Relaxed surfaces of Pb2ZrTiO6 (I4mm)

Miller indices refer to the conventional cell with roughly a = 5.7 Å, c = 8.7 Å. A slab's termination, or an adsorbate's site, needn't be the most stable one. Unless it was free, the lattice is the bulk crystal's, which may come from another functional.

A (001) slab (36 O, 12 Pb, 6 Ti and 6 Zr atoms), relaxed in r2SCAN with the first 24 atoms held:
60
Lattice="8.0315 0 0 0 8.0315 0 0 0 27.6406" pbc="T T F"
Pb 2.008 2.008 11.714
Pb 6.024 2.008 11.714
Pb 2.008 6.024 11.714
Pb 6.024 6.024 11.714
O 1.949 0 13.254
O 6.082 0 13.254
O 0 1.949 13.254
O 4.016 2.066 13.254
O 2.066 4.016 13.254
O 5.965 4.016 13.254
O 4.016 5.965 13.254
O 0 6.082 13.254
Ti 0 0 13.574
Zr 4.016 0 13.596
Zr 0 4.016 13.596
Ti 4.016 4.016 13.574
O 0 0 15.379
O 4.016 4.016 15.379
O 4.016 0 15.527
O 0 4.016 15.527
Pb 2.008 2.008 15.927
Pb 6.024 2.008 15.927
Pb 2.008 6.024 15.927
Pb 6.024 6.024 15.927
Pb 6.024 2.008 7.479
Pb 6.024 6.024 7.479
O 6.034 0 8.619
O 6.013 4.016 8.619
O 4.186 1.935 8.854
O 7.861 2.081 8.854
O 7.861 5.951 8.854
O 4.186 6.096 8.854
O 2.135 0 9.053
O 1.881 4.016 9.053
Zr 0.123 0 9.298
Ti 3.95 0 9.328
Ti 0.066 4.016 9.328
Zr 3.893 4.016 9.298
O 4.081 0 11.083
O 7.966 4.016 11.083
O 8.019 0 11.175
O 4.029 4.016 11.175
O 6.009 0 17.292
O 6.038 4.016 17.292
O 2.085 0 17.488
O 4.08 1.963 17.469
O 7.967 2.053 17.469
O 1.931 4.016 17.488
O 7.967 5.979 17.469
O 4.08 6.069 17.469
Ti 4.069 0 17.812
Ti 7.978 4.016 17.812
Zr 0.019 0 17.893
Zr 3.996 4.016 17.893
O 4.477 0 19.517
O 7.57 4.016 19.517
O 7.493 0 19.729
O 4.554 4.016 19.729
Pb 6.024 2.008 20.003
Pb 6.024 6.024 20.003
